Relaxed surfaces of CaY2O4 (Fd-3m)

Miller indices refer to the conventional cell with roughly a = 9.7 Å. A slab's termination, or an adsorbate's site, needn't be the most stable one. Unless it was free, the lattice is the bulk crystal's, which may come from another functional.

A (100) slab (12 Ca, 48 O and 24 Y atoms), relaxed in r2SCAN+rVV10 with the first 30 atoms held:
84
Lattice="6.7701 0 0 0 13.5402 0 0 0 29.6616" pbc="T T F"
Ca 3.385 5.078 12.437
Ca 3.385 11.848 12.437
O 1.52 1.693 13.512
O 5.251 1.693 13.512
O 1.52 8.463 13.512
O 5.251 8.463 13.512
Y 0 0 13.634
Y 0 3.385 13.634
Y 0 6.77 13.634
Y 0 10.155 13.634
O 1.52 5.078 13.756
O 5.251 5.078 13.756
O 1.52 11.848 13.756
O 5.251 11.848 13.756
Ca 3.385 1.693 14.831
Ca 3.385 8.463 14.831
O 0 3.558 15.905
O 0 6.597 15.905
O 0 10.328 15.905
O 0 13.367 15.905
Y 1.693 5.078 16.028
Y 5.078 5.078 16.028
Y 1.693 11.848 16.028
Y 5.078 11.848 16.028
O 3.385 3.558 16.15
O 3.385 6.597 16.15
O 3.385 10.328 16.15
O 3.385 13.367 16.15
Ca 0 1.693 17.224
Ca 0 8.463 17.224
O 1.764 5.077 8.745
O 5.004 5.077 8.746
O 1.976 11.848 8.819
O 4.793 11.848 8.819
Y 3.385 10.2 8.892
Y 3.385 13.495 8.893
O 1.88 1.858 9.013
O 4.888 1.859 9.013
Ca 6.769 3.424 9.014
Y 3.384 3.475 9.015
Y 3.384 6.68 9.015
Ca 6.769 6.729 9.015
O 1.88 8.297 9.014
O 4.888 8.296 9.014
Ca 0 11.847 9.912
O 3.384 0.133 11.071
O 3.384 10.022 11.071
O 3.384 3.2 11.166
O 3.384 6.956 11.166
Y 1.691 1.632 11.263
Y 5.077 1.632 11.264
O 6.769 3.073 11.292
O 6.769 7.082 11.292
Y 1.691 8.524 11.263
Y 5.077 8.523 11.264
O 6.769 0.12 11.384
O 6.769 10.035 11.385
O 1.985 11.848 18.222
O 1.82 5.078 18.296
O 4.86 5.078 18.333
Y 3.43 0.021 18.388
Y 3.43 10.134 18.388
O 4.96 11.848 18.417
O 4.896 1.715 18.517
Y 3.332 3.415 18.484
Y 3.332 6.741 18.484
O 4.896 8.44 18.517
O 1.829 1.59 18.551
O 1.829 8.565 18.551
Ca 0.263 11.848 19.528
Ca 0.001 5.078 19.756
O 3.282 2.956 20.643
O 3.282 7.2 20.643
O 3.412 0.082 20.675
Y 1.599 1.574 20.729
Y 5.092 1.745 20.708
Y 5.092 8.411 20.708
Y 1.6 8.582 20.729
O 3.412 10.074 20.675
O 0.019 3.048 20.768
O 0.019 7.107 20.768
O 6.541 0.032 20.891
O 6.541 10.124 20.891
Ca 4.665 11.848 21.153

A (311) slab (16 Ca, 64 O and 32 Y atoms), relaxed in r2SCAN+rVV10:
112
Lattice="11.7262 0 0 3.9087 12.9638 0 0 0 26.8472" pbc="T T F"
Y 7.042 6.709 7.695
O 7.863 4.969 8.31
O 8.69 7.702 8.314
O 8.069 1.43 8.438
O 10.826 10.534 8.44
O 2.935 7.992 8.515
O 0.991 1.444 8.639
O 2.034 4.678 8.606
Ca 10.416 1.925 8.847
Ca 12.47 8.844 8.848
O 4.009 11.196 8.773
Y 2.771 2.623 9.104
Y 3.634 6.007 9.089
Y 4.632 9.206 9.138
Y 11.822 12.342 9.15
Y 9.699 5.909 9.217
O 5.697 7.11 9.234
Y 5.769 12.477 9.165
Ca 6.963 3.109 9.361
Ca 8.992 9.736 9.384
O 3.7 0.685 9.618
O 4.662 3.962 9.683
O 6.66 10.319 9.692
O 10.641 4.018 9.918
O 11.535 6.952 9.913
O 9.837 0.342 10.232
O 12.913 10.483 10.223
Y 12.63 4.991 10.474
Y 14.742 11.488 10.79
O 2.045 3.141 11.112
O 2.893 6.039 11.111
O 8.964 6.142 11.217
O 4.139 9.465 11.215
O 5.047 12.443 11.226
O 10.952 12.598 11.174
Ca 4.846 0.312 11.516
O 7.933 2.926 11.462
Ca 6.796 6.793 11.496
O 9.91 9.365 11.496
Y 3.94 4.128 11.855
Y 6.039 10.54 11.881
Y 9.759 4.113 12.047
Y 10.771 7.367 12.047
Y 8.772 0.875 12.079
Y 11.735 10.616 12.077
Ca 0.916 1.498 12.225
Ca 2.885 7.96 12.376
O 11.63 5.322 12.503
O 4.894 2.276 12.707
O 5.745 5.215 12.73
O 13.553 11.822 12.73
O 10.497 2.165 12.837
O 6.907 8.648 12.787
O 12.478 8.581 12.844
O 7.825 11.577 12.761
Y 6.8 3.282 13.377
Y 8.835 9.682 13.47
O 3.157 4.383 14.004
O 5.137 10.799 14.01
O 2.082 1.141 14.117
O 7.81 1.387 14.086
O 8.728 4.316 14.06
O 9.89 7.749 14.117
O 10.74 10.688 14.14
O 4.005 7.642 14.344
Ca 12.75 5.004 14.471
Ca 14.719 11.466 14.622
Y 3.9 2.348 14.771
Y 4.864 5.597 14.8
Y 5.876 8.851 14.8
Y 6.863 12.089 14.768
Y 9.595 2.423 14.966
Y 11.695 8.835 14.992
Ca 10.789 12.652 15.331
O 5.725 3.599 15.351
Ca 8.839 6.171 15.351
O 7.702 10.038 15.385
O 10.588 0.521 15.622
O 11.496 3.499 15.633
O 6.671 6.822 15.63
O 4.683 0.366 15.673
O 12.742 6.925 15.736
O 13.59 9.823 15.735
Y 0.893 1.476 16.057
Y 3.005 7.972 16.373
O 2.722 2.481 16.624
O 5.798 12.622 16.615
O 4.1 6.012 16.934
O 4.993 8.946 16.929
O 8.975 2.645 17.156
O 10.973 9.002 17.164
O 11.935 12.279 17.229
Ca 6.643 3.227 17.463
Ca 8.672 9.855 17.486
O 9.938 5.853 17.613
Y 5.936 7.054 17.63
Y 9.865 0.487 17.682
Y 3.813 0.622 17.697
Y 11.003 3.758 17.709
Y 12.864 10.341 17.744
Y 12.001 6.957 17.758
Ca 3.165 4.119 17.999
Ca 5.218 11.039 18
O 11.626 1.768 18.075
O 13.601 8.286 18.241
O 14.644 11.52 18.209
O 12.7 4.972 18.332
O 4.809 2.43 18.407
O 7.566 11.534 18.409
O 6.945 5.262 18.534
O 7.772 7.995 18.537
Y 8.593 6.255 19.152

A (211) slab (12 Ca, 48 O and 24 Y atoms), relaxed in r2SCAN+rVV10 with the first 34 atoms held:
84
Lattice="6.7701 0 0 0 16.5833 0 0 0 27.0262" pbc="T T F"
Ca 5.078 0.691 11.559
Y 1.693 2.764 11.559
Ca 5.078 4.837 11.559
O 5.078 7.122 11.559
Y 5.078 11.056 11.559
O 5.078 14.99 11.559
O 1.693 6.98 11.758
O 3.558 12.508 12.436
O 6.597 12.508 12.436
Y 0 8.292 12.536
Y 3.385 8.292 12.536
O 0.173 4.075 12.636
O 3.212 4.075 12.636
O 5.078 9.603 13.313
O 1.693 1.594 13.513
Y 1.693 5.528 13.513
O 1.693 9.462 13.513
Ca 1.693 11.747 13.513
Y 5.078 13.819 13.513
Ca 1.693 15.892 13.513
O 5.078 1.453 13.713
O 0.173 6.98 14.39
O 3.212 6.98 14.39
Y 0 2.764 14.49
Y 3.385 2.764 14.49
O 3.558 15.131 14.59
O 6.597 15.131 14.59
O 1.693 4.075 15.268
Y 5.078 0 15.467
O 5.078 3.934 15.467
Ca 5.078 6.219 15.467
Y 1.693 8.292 15.467
Ca 5.078 10.365 15.467
O 5.078 12.649 15.467
O 5.078 1.609 7.773
Y 1.693 13.804 7.759
O 1.693 1.528 7.968
Ca 5.078 16.111 8.106
O 0.226 15.056 8.522
O 3.159 15.056 8.522
Y 3.431 2.751 8.683
Y 6.725 2.751 8.683
O 0.192 7.61 8.805
O 3.193 7.61 8.805
O 1.693 12.721 9.42
O 5.078 3.895 9.549
Ca 1.693 6.222 9.538
Ca 1.693 9.218 9.49
Y 1.693 0.028 9.554
O 1.693 3.893 9.599
Y 5.078 8.161 9.603
O 5.078 12.628 9.877
O 0.159 1.394 10.442
O 3.226 1.394 10.442
Y 3.394 13.735 10.633
Y 6.761 13.735 10.633
O 3.572 9.634 10.77
O 6.583 9.634 10.77
O 1.693 15.15 11.284
O 1.693 12.45 15.693
O 3.561 1.555 16.394
O 6.594 1.555 16.394
O 0.128 9.475 16.546
O 3.257 9.475 16.546
Y 3.4 13.817 16.568
Y 6.755 13.817 16.568
O 5.078 15.197 17.113
Ca 1.693 0.543 17.157
O 1.693 15.073 17.17
Y 5.078 2.816 17.346
Ca 1.693 4.793 17.424
O 1.693 7.028 17.542
Y 1.693 11.166 17.525
O 5.078 6.815 17.817
O 3.398 12.272 18.162
O 6.757 12.272 18.162
Y 0.006 8.413 18.357
Y 3.379 8.413 18.357
O 3.625 4.118 18.517
O 6.53 4.118 18.517
O 1.693 9.466 19.118
Ca 5.078 11.561 19.242
Y 5.078 5.333 19.256
O 5.078 9.287 19.385

A (111) slab (8 Ca, 32 O and 16 Y atoms), relaxed in r2SCAN+rVV10 with the first 22 atoms held:
56
Lattice="6.7701 0 0 0 11.7262 0 0 0 26.3556" pbc="T T F"
O 5.078 2.932 11.584
O 1.693 8.795 11.584
O 0.173 0.1 11.725
O 3.212 0.1 11.725
O 1.693 2.732 11.725
O 3.558 5.963 11.725
O 6.597 5.963 11.725
O 5.078 8.595 11.725
Ca 1.693 4.886 12.487
Ca 5.078 10.749 12.487
Y 1.693 0.977 13.178
Y 5.078 6.84 13.178
Ca 5.078 2.932 13.869
Ca 1.693 8.795 13.869
O 0.173 1.854 14.63
O 3.212 1.854 14.63
O 5.078 5.086 14.63
O 3.558 7.718 14.63
O 6.597 7.718 14.63
O 1.693 10.949 14.63
O 1.693 4.886 14.772
O 5.078 10.749 14.772
Y 5.078 2.969 7.802
Ca 5.078 10.71 8.545
O 5.078 1.253 8.909
O 3.619 3.759 8.966
O 6.537 3.759 8.966
Ca 1.693 4.88 8.979
O 1.693 1.081 9.342
O 5.078 6.763 9.324
O 1.693 6.886 9.301
O 0.031 9.795 9.258
O 3.354 9.795 9.258
Y 3.386 7.88 10.308
Y 6.769 7.88 10.308
Y 1.693 10.695 10.306
Y 0.02 1.87 10.471
Y 3.365 1.87 10.471
Y 5.078 4.976 10.483
Y 1.693 2.842 15.872
Y 3.405 5.947 15.885
Y 6.75 5.947 15.885
Y 5.078 8.848 16.049
Y 0.001 11.663 16.047
Y 3.384 11.663 16.047
O 1.693 1.054 17.031
O 5.078 6.737 17.014
O 5.078 0.931 17.054
O 3.416 9.749 17.098
O 6.739 9.749 17.098
Ca 5.078 2.938 17.376
O 0.234 4.059 17.39
O 3.152 4.059 17.39
O 1.693 6.564 17.446
Ca 1.693 8.834 17.811
Y 1.693 4.848 18.554

A (100) slab (20 Ca, 80 O and 40 Y atoms), relaxed in r2SCAN+rVV10 with the first 54 atoms held:
140
Lattice="6.7701 0 0 0 13.5402 0 0 0 39.236" pbc="T T F"
O 0 3.558 15.905
O 0 6.597 15.905
O 0 10.328 15.905
O 0 13.367 15.905
Y 1.693 5.078 16.028
Y 5.078 5.078 16.028
Y 1.693 11.848 16.028
Y 5.078 11.848 16.028
O 3.385 3.558 16.15
O 3.385 6.597 16.15
O 3.385 10.328 16.15
O 3.385 13.367 16.15
Ca 0 1.693 17.224
Ca 0 8.463 17.224
O 1.866 5.078 18.299
O 4.905 5.078 18.299
O 1.866 11.848 18.299
O 4.905 11.848 18.299
Y 3.385 0 18.421
Y 3.385 3.385 18.421
Y 3.385 6.77 18.421
Y 3.385 10.155 18.421
O 1.866 1.693 18.544
O 4.905 1.693 18.544
O 1.866 8.463 18.544
O 4.905 8.463 18.544
Ca 0 5.078 19.618
Ca 0 11.848 19.618
O 3.385 0.173 20.692
O 3.385 3.212 20.692
O 3.385 6.943 20.692
O 3.385 9.982 20.692
Y 1.693 1.693 20.815
Y 5.078 1.693 20.815
Y 1.693 8.463 20.815
Y 5.078 8.463 20.815
O 0 0.173 20.937
O 0 3.212 20.937
O 0 6.943 20.937
O 0 9.982 20.937
Ca 3.385 5.078 22.012
Ca 3.385 11.848 22.012
O 1.52 1.693 23.086
O 5.251 1.693 23.086
O 1.52 8.463 23.086
O 5.251 8.463 23.086
Y 0 0 23.208
Y 0 3.385 23.208
Y 0 6.77 23.208
Y 0 10.155 23.208
O 1.52 5.078 23.331
O 5.251 5.078 23.331
O 1.52 11.848 23.331
O 5.251 11.848 23.331
O 1.765 5.077 8.763
O 5.005 5.077 8.763
O 1.977 11.848 8.815
O 4.793 11.848 8.815
Y 3.385 10.199 8.889
Y 3.385 13.496 8.89
O 1.882 1.858 9.024
O 4.888 1.858 9.024
Ca 0 3.419 9.021
Y 3.385 3.476 9.037
Ca 0 6.734 9.021
Y 3.385 6.679 9.037
O 1.882 8.297 9.024
O 4.888 8.297 9.024
Ca 0 11.847 9.911
O 3.385 0.128 11.067
O 3.385 10.028 11.067
O 3.385 3.196 11.187
O 3.385 6.959 11.187
Y 1.694 1.617 11.275
Y 5.076 1.617 11.275
O 0 3.067 11.294
O 0 7.089 11.294
Y 1.694 8.538 11.275
Y 5.076 8.538 11.275
O 0 0.115 11.388
O 0 10.04 11.388
Ca 3.385 11.848 12.434
Ca 3.385 5.078 12.465
O 1.521 1.685 13.526
O 5.249 1.685 13.526
O 1.521 8.471 13.526
O 5.249 8.471 13.526
Y 0 3.393 13.59
Y 0 6.762 13.59
Y 0 10.166 13.65
Y 0 13.529 13.65
O 1.508 5.078 13.757
O 5.262 5.078 13.757
O 1.531 11.848 13.768
O 5.239 11.848 13.768
Ca 3.385 1.696 14.85
Ca 3.385 8.459 14.85
Ca 3.39 1.66 24.404
Ca 3.39 8.495 24.404
O 0.045 3.565 25.485
Y 1.764 5.078 25.541
O 0.045 6.59 25.485
O 6.745 10.333 25.472
O 6.745 13.363 25.472
Y 5.143 5.078 25.609
Y 1.671 11.848 25.616
O 3.465 3.557 25.682
O 3.465 6.598 25.682
Y 5.049 11.848 25.652
O 3.35 10.326 25.763
O 3.35 13.37 25.763
Ca 6.745 1.665 26.786
Ca 6.745 8.49 26.786
O 2.006 5.078 27.75
Y 3.431 3.359 27.93
Y 3.431 6.796 27.93
O 1.785 11.848 27.885
O 4.837 11.848 27.928
O 4.964 5.078 27.994
O 4.88 1.654 28.086
O 1.815 1.8 28.113
O 1.815 8.356 28.113
O 4.88 8.502 28.086
Y 3.298 10.184 28.083
Y 3.298 13.511 28.083
Ca 0.282 5.078 29.06
Ca 6.748 11.848 29.356
O 3.264 0.442 30.232
O 3.401 3.309 30.218
O 3.401 6.847 30.218
O 3.264 9.714 30.232
O 0.008 0.349 30.343
Y 5.078 1.649 30.276
Y 1.583 1.835 30.293
Y 1.583 8.321 30.293
Y 5.078 8.506 30.277
O 0.008 9.807 30.343
O 6.533 3.362 30.436
O 6.533 6.794 30.436
Ca 4.675 5.078 30.67
